Relaxed point defects in ZnGeSb2 (I-42d)

Each is one defect in a periodic cell, named by the atoms that it adds and removes. Nearby atoms may have rearranged, and its site needn't be the most stable one. Unless it was free, the lattice is the bulk crystal's, which may come from another functional.

S in place of one Sb atom (Ge12SSb23Zn12, charge -1), relaxed in r2SCAN:
48
Lattice="3.0594 -9.1782 -6.081 3.0594 9.1782 -6.081 9.1782 -3.0594 6.081" pbc="T T T"
Zn 6.135 -3.032 -9.166
Ge 9.021 -0.036 -9.107
Zn 6.102 2.927 -9.09
Sb 4.666 -4.536 -7.636
Sb 7.628 -1.623 -7.541
Sb 4.517 1.549 -7.529
Zn 3.101 -3.057 -6.159
Zn 9.2 -3.1 -6.054
Ge 6.125 0.003 -6.084
Ge 5.891 -6.36 -6.042
Zn 3.033 3.104 -6.026
Zn 3.152 -9.102 -5.931
Sb 7.581 -4.664 -4.706
Sb 13.786 -4.575 -4.582
Sb 4.55 -1.517 -4.57
Sb 10.69 -1.529 -4.556
Sb 7.763 1.547 -4.647
Sb 4.626 4.626 -4.584
S 4.212 -8.081 -4.044
Zn 9.169 -6.049 -3.163
Ge 6.168 -3.069 -3.138
Ge 12.243 -3.061 -3.051
Zn 9.202 0.036 -3.059
Ge 6.216 3.075 -3.137
Zn 3.158 0.076 -3.031
Sb 7.672 -7.616 -1.635
Sb 4.64 -4.631 -1.607
Sb 10.685 -4.624 -1.551
Sb 7.651 -1.493 -1.56
Sb 4.643 1.66 -1.574
Sb 7.683 4.667 -1.577
Sb 10.802 -10.679 -1.472
Sb 1.611 -1.415 -1.479
Sb 10.749 1.545 -1.543
Zn 6.215 -6.094 -0.078
Ge 3.123 -3.066 -0.06
Zn 6.11 0.073 -0.121
Ge 9.192 3.097 -0.062
Ge 9.169 -9.163 -0.026
Ge 9.201 -3.02 -0.031
Sb 7.62 1.561 1.448
Sb 10.795 -7.658 1.497
Sb 7.644 -4.538 1.518
Sb 4.599 -1.425 1.466
Sb 10.722 -1.494 1.563
Ge 9.256 -6.057 3.043
Zn 6.163 -2.944 3.038
Ge 9.186 0.103 3.029

S in place of one Sb atom (Ge12SSb23Zn12, charge -3), loosely relaxed in r2SCAN:
48
Lattice="3.0594 -9.1782 -6.081 3.0594 9.1782 -6.081 9.1782 -3.0594 6.081" pbc="T T T"
Zn 6.186 -3.135 -9.005
Zn 5.883 3.027 -8.97
Sb 7.75 -1.402 -7.778
Sb 4.695 -4.688 -7.466
Sb 4.485 1.507 -7.417
Zn 9.121 -3.021 -6.185
Zn 3.128 -3.111 -6.072
Ge 6.196 -0.05 -6.106
Zn 15.155 -2.947 -5.961
Zn 3.001 3.121 -5.95
Ge 5.921 -6.553 -5.835
Sb 7.625 -4.661 -4.716
Sb 7.847 1.512 -4.693
Sb 10.723 -1.574 -4.588
S 3.737 -7.468 -4.509
Sb 13.816 -4.669 -4.497
Sb 4.61 -1.538 -4.543
Sb 4.667 4.59 -4.542
Ge 5.906 -8.782 -3.492
Zn 9.171 -6.075 -3.121
Ge 6.181 -3.128 -3.109
Zn 9.249 -0.016 -3.076
Ge 6.267 2.973 -3.146
Ge 12.26 -3.097 -3.009
Zn 3.202 0.033 -2.963
Sb 7.696 -7.715 -1.695
Sb 4.607 -4.658 -1.575
Sb 7.7 -1.543 -1.559
Sb 7.67 4.609 -1.561
Sb 10.65 -10.71 -1.54
Sb 10.722 -4.68 -1.513
Sb 10.738 1.539 -1.523
Sb 4.714 1.613 -1.505
Sb 1.57 -1.39 -1.408
Zn 6.291 -6.139 -0.174
Zn 6.136 -0.068 -0.065
Ge 9.178 -9.115 0.004
Ge 9.242 -3.057 -0.001
Ge 3.149 -3.045 -0.014
Ge 9.177 3.057 -0.005
Sb 7.621 -4.563 1.502
Sb 7.624 1.498 1.492
Sb 10.725 -7.598 1.599
Sb 4.612 -1.478 1.56
Sb 10.738 -1.524 1.629
Zn 6.107 -3.043 2.996
Ge 9.201 -5.999 3.075
Ge 9.181 0.044 3.106

S in place of one Sb atom (Ge12SSb23Zn12, charge -2, atomic moments summing to 0.5 μB), relaxed in r2SCAN:
48
Lattice="3.0594 -9.1782 -6.081 3.0594 9.1782 -6.081 9.1782 -3.0594 6.081" pbc="T T T"
S 6.937 1.084 -10.149
Zn 6.144 -3.018 -9.135
Zn 6.048 2.967 -9.089
Sb 4.676 -4.556 -7.606
Sb 7.709 -1.553 -7.617
Sb 4.512 1.565 -7.481
Zn 3.114 -3.05 -6.143
Zn 9.186 -3.07 -6.067
Ge 6.168 0 -6.107
Zn 3.08 -9.071 -6.015
Ge 5.89 -6.378 -5.978
Sb 7.607 -4.659 -4.695
Sb 13.795 -4.585 -4.596
Sb 4.587 -1.505 -4.578
Sb 10.717 -1.526 -4.557
Sb 7.763 1.556 -4.631
Sb 4.624 4.623 -4.569
Ge 5.927 -9.063 -3.192
Zn 9.151 -6.071 -3.118
Ge 6.174 -3.079 -3.131
Zn 9.215 0.029 -3.065
Ge 6.199 3.062 -3.104
Ge 12.271 -3.053 -3.038
Zn 3.161 0.049 -3.02
Sb 7.686 -7.677 -1.628
Sb 4.654 -4.661 -1.614
Sb 10.705 -4.628 -1.555
Sb 7.673 -1.506 -1.561
Sb 7.683 4.652 -1.554
Sb 10.746 -10.678 -1.509
Sb 1.612 -1.433 -1.461
Sb 10.739 1.545 -1.528
Sb 4.631 1.624 -1.532
Zn 6.248 -6.12 -0.097
Ge 3.149 -3.089 -0.054
Zn 6.107 0.008 -0.097
Ge 9.206 -9.132 0.011
Ge 9.218 -3.033 -0.021
Ge 9.171 3.071 -0.025
Zn 12.189 0.047 0.087
Sb 10.816 -7.622 1.543
Sb 7.654 -4.56 1.516
Sb 4.612 -1.478 1.487
Sb 7.595 1.532 1.469
Sb 10.72 -1.502 1.59
Zn 6.152 -2.991 3.021
Ge 9.179 0.094 3.049
Ge 9.253 -6.055 3.055

S in place of one Sb atom (Ge12SSb23Zn12, atomic moments summing to 0.6 μB), loosely relaxed in r2SCAN:
48
Lattice="3.0594 -9.1782 -6.081 3.0594 9.1782 -6.081 9.1782 -3.0594 6.081" pbc="T T T"
Ge 9.075 -0.021 -9.162
Zn 6.13 -3.039 -9.121
Sb 4.509 -4.512 -7.659
Sb 4.689 1.551 -7.663
Sb 7.662 -1.623 -7.541
Ge 5.957 -6.087 -6.109
Ge 6.13 -0.032 -6.081
Ge 12.228 -0.015 -6.081
Zn 3.139 3.04 -6.116
Zn 3.166 -8.974 -6.015
Zn 9.177 -3.142 -6.017
S 4.557 -7.443 -4.749
Sb 4.529 -1.519 -4.558
Sb 7.582 -4.653 -4.535
Sb 13.864 -4.497 -4.545
Sb 10.67 -1.541 -4.539
Sb 7.647 1.542 -4.544
Sb 4.567 4.591 -4.545
Zn 3.168 -6.186 -3.23
Zn 9.133 -6.146 -3.009
Ge 6.106 -3.034 -3.049
Ge 12.245 -3.048 -3.032
Zn 3.012 -0.005 -3.048
Zn 9.182 0.031 -3.046
Ge 6.086 3.052 -3.002
Zn 9.182 6.104 -3.03
Sb 4.611 -4.656 -1.572
Sb 10.715 -10.726 -1.526
Sb 7.611 -7.689 -1.526
Sb 10.665 -4.589 -1.534
Sb 7.633 -1.466 -1.525
Sb 4.499 1.491 -1.48
Sb 10.738 1.496 -1.508
Sb 7.659 4.601 -1.497
Sb 1.55 -1.485 -1.446
Zn 6.135 -6.129 -0.008
Zn 12.184 -6.084 -0.013
Ge 3.099 -3.102 -0.012
Ge 9.151 -3.036 -0.013
Zn 6.099 0.025 0.016
Ge 9.252 3.097 0.003
Sb 10.738 -7.649 1.516
Sb 7.627 -4.594 1.532
Sb 4.621 -1.536 1.539
Sb 10.737 -1.517 1.492
Sb 7.624 1.588 1.503
Ge 9.15 0.009 2.984
Ge 9.201 -6.101 3.071

S in place of one Sb atom (Ge32SSb63Zn32, charge +1), relaxed in r2SCAN:
128
Lattice="0 -12.2376 -12.1621 -12.2376 0 -12.1621 12.2376 0 -12.1621" pbc="T T T"
Sb -1.489 -10.693 -31.968
Ge -0.009 -12.232 -30.384
Zn -3.033 -9.186 -30.425
Zn 3.042 -9.165 -30.398
Sb -4.563 -10.712 -28.89
Sb 1.559 -10.707 -28.879
Sb -1.558 -7.656 -28.885
Zn -3.059 -12.234 -27.367
Ge 0.003 -9.176 -27.356
Ge 6.109 -9.186 -27.364
Zn -3.057 -6.119 -27.364
Zn 3.052 -6.121 -27.366
Sb -1.526 -10.738 -25.851
Sb -7.661 -10.776 -25.839
Sb 4.587 -10.741 -25.843
Sb -4.586 -7.628 -25.843
Sb 1.533 -7.623 -25.84
Sb -1.526 -4.612 -25.844
Ge -9.221 -9.225 -24.289
Ge -3.051 -9.184 -24.322
Ge 3.058 -9.186 -24.317
Ge 9.166 -9.185 -24.324
Zn -6.122 -6.132 -24.331
Zn 0.001 -6.118 -24.325
Zn 6.121 -6.129 -24.325
Ge 3.062 -3.081 -24.328
Ge -3.034 -3.042 -24.321
Zn -12.136 -12.135 -24.205
S -10.591 -10.718 -22.791
Sb -4.607 -10.711 -22.806
Sb 1.502 -10.715 -22.805
Sb 7.619 -10.714 -22.8
Sb -7.655 -7.676 -22.789
Sb -1.498 -7.653 -22.808
Sb 4.619 -7.656 -22.808
Sb -4.607 -4.588 -22.804
Sb 1.509 -4.599 -22.799
Sb -1.47 -1.502 -22.78
Zn -12.143 -9.291 -21.395
Ge -9.218 -12.208 -21.319
Zn -6.103 -9.175 -21.293
Zn 0.002 -9.184 -21.286
Zn 6.114 -9.184 -21.28
Ge -3.057 -6.129 -21.283
Ge 3.064 -6.133 -21.277
Ge 9.195 -6.146 -21.264
Zn -0.005 -3.083 -21.28
Ge -3.065 -0.008 -21.272
Sb -1.526 -10.683 -19.763
Sb 4.586 -10.692 -19.765
Sb -7.672 -10.644 -19.781
Sb -10.701 -7.702 -19.807
Sb -4.588 -7.679 -19.766
Sb 1.53 -7.685 -19.764
Sb 7.645 -7.687 -19.757
Sb -7.643 -4.562 -19.764
Sb -1.529 -4.578 -19.762
Sb 4.592 -4.571 -19.77
Sb -4.59 -1.562 -19.757
Sb 1.499 -1.534 -19.779
Ge 12.228 -6.141 -18.257
Zn 3.071 -3.059 -18.255
Ge 6.104 -0.011 -18.253
Zn -3.067 -9.192 -18.245
Zn 3.058 -9.189 -18.246
Ge -6.121 -6.127 -18.241
Ge -0.003 -6.136 -18.235
Ge 6.12 -6.121 -18.234
Zn -3.058 -3.069 -18.248
Zn 9.173 -3.063 -18.244
Ge -6.124 -0.007 -18.236
Sb -4.569 -10.717 -16.721
Sb 1.554 -10.717 -16.726
Sb -7.68 -7.65 -16.725
Sb -1.57 -7.659 -16.725
Sb 4.556 -7.655 -16.726
Sb -10.686 -4.595 -16.726
Sb -4.561 -4.597 -16.732
Sb 1.551 -4.595 -16.723
Sb 7.677 -4.594 -16.722
Sb -7.676 -1.544 -16.727
Sb -1.562 -1.538 -16.725
Sb 4.559 -1.534 -16.722
Ge -0.014 -9.192 -15.207
Ge 6.108 -9.172 -15.19
Zn -3.065 -6.124 -15.204
Zn 3.072 -6.13 -15.185
Ge -6.115 -3.07 -15.204
Ge -0.001 -3.059 -15.194
Ge 6.126 -3.064 -15.197
Ge 12.231 -3.039 -15.183
Zn 3.061 -0.004 -15.199
Sb 1.496 -7.65 -13.662
Sb -4.594 -7.631 -13.693
Sb -7.64 -4.628 -13.69
Sb -1.534 -4.617 -13.691
Sb 4.589 -4.613 -13.676
Sb -4.579 -1.518 -13.691
Sb 1.528 -1.503 -13.682
Sb 7.653 -1.502 -13.68
Sb -1.491 -10.741 -13.634
Sb -10.698 -1.484 -13.642
Zn -0.014 -6.11 -12.158
Ge -3.056 -3.068 -12.154
Ge 3.058 -3.055 -12.156
Zn -6.09 -0.003 -12.17
Zn -0.001 0.001 -12.164
Zn 6.118 -0.005 -12.161
Sb -1.484 -7.684 -10.662
Sb -7.645 -1.507 -10.674
Sb -4.606 -4.608 -10.644
Sb 1.497 -4.587 -10.648
Sb -1.503 -1.531 -10.648
Sb 4.615 -1.531 -10.641
Ge 3.055 -6.105 -9.115
Zn -0.005 -3.059 -9.123
Zn 6.123 -3.059 -9.125
Zn -6.123 -3.049 -9.122
Ge -3.051 -0.001 -9.118
Ge 3.054 -0.008 -9.117
Sb -1.531 -4.566 -7.604
Sb -4.588 -1.554 -7.61
Sb 1.525 -1.563 -7.604
Zn 3.052 -3.066 -6.084
Ge -0.003 -0.008 -6.078
Sb -1.563 -1.53 -4.563
Zn 3.048 -0.022 -3.052
Zn -3.036 0 -3.018

S in place of one Sb atom (Ge12SSb23Zn12, charge +1), loosely relaxed in HSE06:
48
Lattice="3.0594 -9.1782 -6.081 3.0594 9.1782 -6.081 9.1782 -3.0594 6.081" pbc="T T T"
Zn 6.111 -3.095 -9.091
Sb 4.545 -4.631 -7.567
Sb 7.622 -1.508 -7.625
Sb 4.617 1.536 -7.642
Ge 6.074 -6.176 -6.06
Zn 9.182 -3.063 -6.103
Ge 6.098 0 -6.089
Ge 12.199 -0.006 -6.121
Zn 3.088 3.064 -6.106
Zn 9.16 3.073 -6.062
Zn 3.156 -9.077 -5.951
S 4.728 -7.647 -4.564
Sb 7.6 -4.607 -4.56
Sb 4.567 -1.53 -4.563
Sb 10.679 -1.521 -4.554
Sb 7.619 1.532 -4.551
Sb 4.579 4.594 -4.551
Sb 13.798 -4.572 -4.514
Zn 3.141 -6.233 -3.158
Ge 6.077 -9.152 -3.102
Zn 9.189 -6.095 -3.063
Zn 3.03 -0.01 -3.066
Ge 12.226 -3.054 -3.045
Ge 6.115 -3.037 -3.049
Zn 9.168 0.025 -3.047
Ge 6.095 3.063 -3.026
Sb 7.617 -7.597 -1.551
Sb 4.605 -4.625 -1.572
Sb 10.75 -10.709 -1.477
Sb 10.704 -4.591 -1.52
Sb 1.532 -1.497 -1.478
Sb 7.65 -1.514 -1.522
Sb 4.563 1.474 -1.514
Sb 10.718 1.524 -1.522
Sb 7.647 4.595 -1.518
Zn 12.214 -6.119 0.005
Ge 3.056 -3.1 -0.043
Ge 9.169 -3.062 -0.019
Zn 6.147 0.022 -0.003
Ge 9.219 3.086 -0.018
Sb 10.702 -7.677 1.503
Sb 7.641 -4.57 1.534
Sb 4.573 -1.513 1.475
Sb 10.712 -1.534 1.493
Sb 7.666 1.565 1.516
Ge 9.176 -0.014 3.008
Ge 9.188 -6.108 3.059
Zn 6.121 -3.024 3.065

S in place of one Sb atom (Ge12SSb23Zn12, atomic moments summing to 0.6 μB), loosely relaxed in HSE06:
48
Lattice="3.0594 -9.1782 -6.081 3.0594 9.1782 -6.081 9.1782 -3.0594 6.081" pbc="T T T"
Zn 6.133 -3.035 -9.119
Ge 9.097 -0.031 -9.134
Sb 4.516 -4.536 -7.661
Sb 4.676 1.534 -7.656
Sb 7.664 -1.601 -7.532
Ge 5.957 -6.088 -6.111
Ge 6.125 -0.031 -6.082
Ge 12.235 -0.006 -6.074
Zn 3.123 3.05 -6.114
Zn 9.192 3.042 -6.081
Zn 3.146 -8.974 -6.028
Zn 9.177 -3.139 -6.018
S 4.573 -7.434 -4.769
Sb 13.836 -4.509 -4.556
Sb 4.552 -1.519 -4.558
Sb 7.558 -4.655 -4.536
Sb 10.698 -1.536 -4.542
Sb 7.623 1.533 -4.544
Sb 4.588 4.596 -4.547
Zn 3.168 -6.183 -3.214
Zn 3.016 -0.002 -3.05
Zn 9.137 -6.147 -3.018
Ge 12.249 -3.051 -3.036
Ge 6.106 -3.036 -3.048
Zn 9.178 0.02 -3.045
Ge 6.087 3.051 -3.007
Zn 9.182 6.104 -3.03
Sb 4.614 -4.629 -1.561
Sb 10.707 -10.693 -1.532
Sb 7.623 -7.705 -1.517
Sb 10.676 -4.575 -1.535
Sb 7.629 -1.493 -1.518
Sb 4.503 1.521 -1.483
Sb 10.734 1.523 -1.517
Sb 7.653 4.582 -1.501
Sb 1.546 -1.501 -1.449
Zn 12.195 -6.094 -0.011
Ge 3.094 -3.095 -0.011
Ge 9.155 -3.043 -0.017
Zn 6.094 0.021 0.015
Ge 9.242 3.093 -0.004
Sb 10.722 -7.65 1.526
Sb 7.652 -4.592 1.532
Sb 4.598 -1.542 1.54
Sb 10.711 -1.518 1.49
Sb 7.649 1.582 1.499
Ge 9.153 0.009 2.986
Ge 9.205 -6.098 3.067

S in place of one Sb atom (Ge12SSb23Zn12, charge -1), loosely relaxed in HSE06:
48
Lattice="3.0594 -9.1782 -6.081 3.0594 9.1782 -6.081 9.1782 -3.0594 6.081" pbc="T T T"
Zn 6.124 -3.029 -9.178
Ge 9.025 -0.051 -9.095
Zn 6.118 2.932 -9.094
Sb 4.671 -4.542 -7.637
Sb 7.632 -1.621 -7.537
Sb 4.523 1.536 -7.54
Zn 3.108 -3.055 -6.15
Ge 5.893 -6.352 -6.056
Ge 6.121 -0.007 -6.095
Zn 9.205 -3.098 -6.042
Zn 3.033 3.098 -6.026
Zn 3.16 -9.096 -5.935
Sb 7.56 -4.662 -4.722
Sb 7.738 1.535 -4.65
Sb 13.761 -4.562 -4.599
Sb 4.586 -1.519 -4.561
Sb 10.723 -1.516 -4.554
Sb 4.647 4.628 -4.582
S 4.251 -8.09 -4.038
Zn 9.146 -6.054 -3.168
Ge 6.183 -3.077 -3.142
Ge 6.219 3.069 -3.135
Ge 12.237 -3.071 -3.042
Zn 9.196 0.025 -3.05
Zn 3.165 0.079 -3.03
Sb 7.656 -7.638 -1.624
Sb 4.643 -4.59 -1.602
Sb 4.644 1.688 -1.574
Sb 7.679 4.649 -1.574
Sb 10.815 -10.653 -1.481
Sb 10.678 -4.618 -1.548
Sb 7.63 -1.515 -1.545
Sb 1.602 -1.434 -1.492
Sb 10.758 1.565 -1.546
Zn 6.199 -6.088 -0.071
Ge 3.113 -3.06 -0.063
Zn 6.101 0.082 -0.107
Ge 9.187 3.089 -0.061
Ge 9.177 -9.162 -0.036
Ge 9.2 -3.022 -0.039
Sb 10.769 -7.66 1.495
Sb 7.668 -4.531 1.515
Sb 4.568 -1.434 1.47
Sb 7.638 1.565 1.461
Sb 10.695 -1.506 1.562
Ge 9.256 -6.055 3.034
Zn 6.164 -2.943 3.046
Ge 9.203 0.11 3.029

S in place of one Sb atom (Ge12SSb23Zn12, charge -2, atomic moments summing to 0.5 μB), relaxed in HSE06:
48
Lattice="3.0594 -9.1782 -6.081 3.0594 9.1782 -6.081 9.1782 -3.0594 6.081" pbc="T T T"
S 6.963 1.077 -10.159
Zn 6.137 -3.014 -9.137
Zn 6.06 2.968 -9.095
Sb 4.683 -4.571 -7.604
Sb 7.705 -1.537 -7.614
Sb 4.519 1.548 -7.495
Zn 3.121 -3.051 -6.135
Zn 9.198 -3.051 -6.066
Ge 6.157 -0.009 -6.111
Zn 3.068 -9.079 -6.024
Ge 5.893 -6.377 -5.981
Zn 3.023 3.101 -5.994
Sb 7.595 -4.65 -4.724
Sb 13.765 -4.586 -4.608
Sb 4.62 -1.512 -4.564
Sb 10.76 -1.512 -4.552
Sb 7.742 1.542 -4.641
Sb 4.649 4.629 -4.563
Ge 5.923 -9.067 -3.18
Zn 9.123 -6.065 -3.114
Ge 6.192 -3.094 -3.135
Zn 9.216 0.019 -3.062
Ge 6.201 3.048 -3.111
Ge 12.269 -3.064 -3.032
Zn 3.171 0.057 -3.017
Sb 7.678 -7.699 -1.615
Sb 4.66 -4.631 -1.605
Sb 7.652 -1.522 -1.552
Sb 7.669 4.625 -1.552
Sb 10.753 -10.653 -1.52
Sb 10.705 -4.617 -1.548
Sb 1.602 -1.449 -1.477
Sb 10.752 1.561 -1.53
Sb 4.639 1.657 -1.526
Zn 6.247 -6.116 -0.085
Ge 3.136 -3.083 -0.062
Zn 6.098 0.016 -0.077
Ge 9.216 -9.128 0.002
Ge 9.213 -3.033 -0.034
Ge 9.164 3.058 -0.028
Sb 10.792 -7.622 1.544
Sb 7.68 -4.544 1.523
Sb 4.573 -1.486 1.489
Sb 7.606 1.543 1.492
Sb 10.697 -1.515 1.582
Ge 9.253 -6.056 3.049
Zn 6.141 -2.99 3.031
Ge 9.195 0.097 3.047

S in place of one Sb atom (Ge12SSb23Zn12, charge -3), loosely relaxed in HSE06:
48
Lattice="3.0594 -9.1782 -6.081 3.0594 9.1782 -6.081 9.1782 -3.0594 6.081" pbc="T T T"
Zn 6.186 -3.121 -9.008
Zn 5.891 3.02 -8.979
Sb 7.762 -1.407 -7.752
Sb 4.691 -4.702 -7.483
Sb 4.49 1.483 -7.421
Zn 3.133 -3.104 -6.084
Zn 9.13 -3.027 -6.15
Ge 6.193 -0.063 -6.109
Zn 15.153 -2.944 -5.976
Zn 3.013 3.12 -5.961
Ge 5.92 -6.543 -5.854
Sb 7.603 -4.668 -4.703
Sb 7.817 1.508 -4.699
Sb 10.759 -1.558 -4.579
S 3.749 -7.474 -4.521
Sb 13.792 -4.666 -4.516
Sb 4.628 -1.536 -4.54
Sb 4.688 4.596 -4.543
Ge 5.914 -8.799 -3.442
Zn 9.154 -6.082 -3.097
Ge 6.188 -3.124 -3.109
Zn 9.243 -0.02 -3.075
Ge 6.266 2.975 -3.149
Ge 12.266 -3.096 -3.015
Zn 3.195 0.038 -2.951
Sb 7.707 -7.75 -1.657
Sb 10.653 -10.686 -1.557
Sb 4.614 -4.635 -1.58
Sb 7.662 4.591 -1.558
Sb 10.724 -4.645 -1.512
Sb 7.691 -1.557 -1.548
Sb 4.716 1.644 -1.518
Sb 10.739 1.561 -1.526
Sb 1.559 -1.432 -1.421
Zn 6.288 -6.144 -0.168
Zn 6.122 -0.048 -0.061
Ge 9.205 -9.118 0.013
Ge 9.235 -3.054 -0.002
Ge 3.148 -3.049 -0.021
Ge 9.167 3.05 -0.007
Sb 7.642 -4.556 1.507
Sb 4.579 -1.478 1.548
Sb 7.634 1.507 1.504
Sb 10.725 -7.598 1.596
Sb 10.72 -1.528 1.617
Zn 6.088 -3.036 2.987
Ge 9.202 -6.012 3.062
Ge 9.187 0.045 3.093

Ga in place of one Zn atom (GaGe12Sb24Zn11, charge +1), relaxed in HSE06:
48
Lattice="3.0594 -9.1782 -6.081 3.0594 9.1782 -6.081 9.1782 -3.0594 6.081" pbc="T T T"
Zn 6.149 -3.062 -9.111
Ge 9.181 -0.021 -9.124
Zn 6.077 3.079 -9.114
Sb 4.581 -4.575 -7.6
Sb 7.652 -1.538 -7.587
Sb 4.585 1.537 -7.588
Ga 3.061 -9.173 -6.075
Ge 6.124 -6.118 -6.122
Zn 9.17 -3.069 -6.066
Zn 3.06 -3.047 -6.082
Ge 6.115 -0.004 -6.088
Ge 12.227 -0.001 -6.076
Zn 3.062 3.065 -6.077
Zn 9.173 3.056 -6.086
Ge 6.124 6.111 -6.077
Sb 7.632 -4.604 -4.554
Sb 4.58 -1.525 -4.553
Sb 10.691 -1.524 -4.553
Sb 7.648 1.527 -4.565
Sb 4.585 4.591 -4.554
Sb 4.59 -7.616 -4.537
Sb 13.76 -4.61 -4.545
Zn 3.063 0.025 -3.055
Ge 6.123 3.054 -3.051
Ge 12.208 3.058 -3.056
Zn 9.164 6.085 -3.061
Zn 9.178 -6.118 -3.049
Ge 6.113 -3.059 -3.047
Ge 12.237 -3.038 -3.044
Zn 9.162 0.003 -3.044
Sb 10.693 -10.714 -1.541
Sb 7.646 -7.645 -1.525
Sb 4.585 -4.595 -1.526
Sb 10.715 -4.6 -1.532
Sb 1.536 -1.531 -1.534
Sb 7.638 -1.525 -1.52
Sb 4.6 1.516 -1.524
Sb 10.709 1.511 -1.524
Sb 7.631 4.598 -1.516
Ge 9.18 -3.061 -0.03
Zn 6.129 0.006 0.002
Ge 9.173 3.051 -0.037
Sb 10.701 -7.635 1.516
Sb 7.645 -4.581 1.502
Sb 4.597 -1.529 1.52
Sb 10.708 -1.538 1.505
Sb 7.653 1.538 1.53
Ge 9.205 -0.002 3.024

Ga in place of one Zn atom (GaGe12Sb24Zn11, atomic moments summing to 0.5 μB), relaxed in HSE06:
48
Lattice="3.0594 -9.1782 -6.081 3.0594 9.1782 -6.081 9.1782 -3.0594 6.081" pbc="T T T"
Zn 6.134 -3.054 -9.125
Zn 6.093 3.074 -9.11
Sb 4.567 -4.559 -7.609
Sb 7.652 -1.533 -7.6
Sb 4.594 1.541 -7.583
Ga 3.078 -9.154 -6.09
Ge 6.112 -6.1 -6.118
Zn 3.052 -3.056 -6.058
Zn 9.169 -3.061 -6.071
Ge 6.114 -0.013 -6.082
Zn 3.063 3.077 -6.076
Sb 4.6 -7.62 -4.556
Sb 13.763 -4.597 -4.574
Sb 10.702 -1.529 -4.561
Sb 7.646 1.536 -4.573
Sb 4.596 4.596 -4.552
Sb 7.64 -4.595 -4.545
Sb 4.567 -1.515 -4.535
Ge 6.141 -9.193 -3.051
Zn 9.166 0.001 -3.066
Zn 9.177 -6.108 -3.025
Ge 6.108 -3.059 -3.044
Ge 12.243 -3.043 -3.04
Zn 3.036 0.036 -3.035
Ge 6.112 3.045 -3.044
Zn 9.181 6.07 -3.032
Sb 10.707 -10.714 -1.557
Sb 10.727 1.507 -1.561
Sb 7.658 -7.655 -1.518
Sb 4.572 -4.58 -1.523
Sb 10.717 -4.591 -1.508
Sb 1.549 -1.531 -1.516
Sb 7.634 -1.511 -1.533
Sb 4.584 1.511 -1.504
Sb 7.631 4.585 -1.509
Ge 9.187 -9.179 0.006
Zn 6.101 -6.124 -0.037
Ge 9.159 -3.055 -0.031
Ge 3.092 -3.024 0.045
Zn 6.127 0.008 0.01
Ge 9.184 3.03 -0.046
Sb 10.699 -7.636 1.543
Sb 7.606 -4.581 1.467
Sb 10.696 -1.532 1.5
Sb 7.641 1.548 1.531
Sb 4.667 -1.516 1.57
Ge 9.147 -6.085 3
Ge 9.196 0.006 3.019

Al in place of one Zn atom (AlGe12Sb24Zn11, charge -1), relaxed in r2SCAN:
48
Lattice="3.0594 -9.1782 -6.081 3.0594 9.1782 -6.081 9.1782 -3.0594 6.081" pbc="T T T"
Zn 6.158 -3.062 -9.176
Zn 6.167 2.994 -9.07
Sb 4.557 -4.528 -7.682
Sb 7.674 -1.57 -7.653
Sb 4.569 1.543 -7.6
Ge 6.062 -6.086 -6.128
Zn 9.158 -3.041 -6.055
Ge 6.149 -0.002 -6.131
Ge 6.114 6.044 -6.107
Sb 4.52 -7.676 -4.625
Sb 13.788 -4.616 -4.595
Sb 4.569 -1.499 -4.61
Sb 10.74 -1.516 -4.581
Sb 7.675 1.528 -4.576
Sb 4.534 4.534 -4.578
Sb 7.638 -4.598 -4.543
Ge 6.145 -9.143 -3.066
Ge 12.242 -3.076 -3.067
Ge 6.096 -3.042 -3.065
Zn 3.07 0.044 -3.093
Zn 9.19 -0.027 -3.074
Ge 6.097 3.024 -3.042
Zn 9.085 6.08 -2.985
Zn 9.055 -6.129 -2.937
Sb 10.633 -10.723 -1.556
Sb 1.586 -1.601 -1.645
Sb 10.668 1.525 -1.556
Sb 4.651 -4.65 -1.538
Sb 10.648 -4.596 -1.525
Sb 7.631 -1.475 -1.533
Sb 4.558 1.489 -1.491
Sb 7.595 4.572 -1.466
Sb 7.672 -7.673 -1.39
Zn 12.258 -6.068 -0.085
Zn 6.153 -6.086 0.04
Ge 9.097 -3.067 -0.005
Zn 6.079 -0.036 0.041
Zn 12.172 -0.001 -0.045
Ge 9.116 2.981 0.023
Ge 9.329 -9.098 0.112
Sb 4.556 -1.586 1.531
Sb 10.679 -1.529 1.49
Sb 10.998 -7.592 1.59
Sb 7.57 -4.549 1.577
Sb 7.499 1.532 1.611
Ge 9.182 -6.189 2.933
Ge 9.139 -0.005 3.013
Al 9.174 -3.127 5.944

Al in place of one Zn atom (AlGe12Sb24Zn11, charge +1), loosely relaxed in HSE06:
48
Lattice="3.0594 -9.1782 -6.081 3.0594 9.1782 -6.081 9.1782 -3.0594 6.081" pbc="T T T"
Zn 6.145 -3.058 -9.113
Ge 9.185 -0.022 -9.121
Zn 6.083 3.076 -9.115
Sb 4.582 -4.572 -7.598
Sb 7.653 -1.538 -7.588
Sb 4.587 1.539 -7.588
Al 3.059 -9.172 -6.078
Ge 6.125 -6.115 -6.12
Zn 9.171 -3.068 -6.065
Zn 3.06 -3.046 -6.08
Ge 6.116 -0.003 -6.089
Ge 12.227 -0.001 -6.076
Zn 3.061 3.062 -6.076
Zn 9.174 3.057 -6.084
Ge 6.125 6.107 -6.076
Sb 7.635 -4.601 -4.553
Sb 4.584 -1.523 -4.555
Sb 10.691 -1.523 -4.552
Sb 7.646 1.528 -4.565
Sb 4.582 4.592 -4.553
Sb 4.598 -7.618 -4.537
Sb 13.749 -4.609 -4.546
Zn 3.063 0.02 -3.055
Ge 6.12 3.054 -3.051
Ge 12.208 3.053 -3.058
Zn 9.163 6.089 -3.06
Zn 9.178 -6.119 -3.048
Ge 6.113 -3.059 -3.046
Ge 12.233 -3.037 -3.04
Zn 9.161 0.004 -3.045
Sb 10.693 -10.704 -1.547
Sb 7.647 -7.644 -1.523
Sb 4.587 -4.598 -1.524
Sb 10.713 -4.6 -1.53
Sb 1.536 -1.539 -1.536
Sb 7.638 -1.524 -1.521
Sb 4.598 1.516 -1.523
Sb 10.71 1.508 -1.523
Sb 7.63 4.598 -1.517
Ge 9.178 -3.062 -0.03
Zn 6.128 0.006 0.001
Ge 9.171 3.048 -0.04
Sb 10.703 -7.639 1.515
Sb 7.644 -4.581 1.505
Sb 4.596 -1.53 1.517
Sb 10.707 -1.542 1.505
Sb 7.652 1.537 1.528
Ge 9.208 0.003 3.021
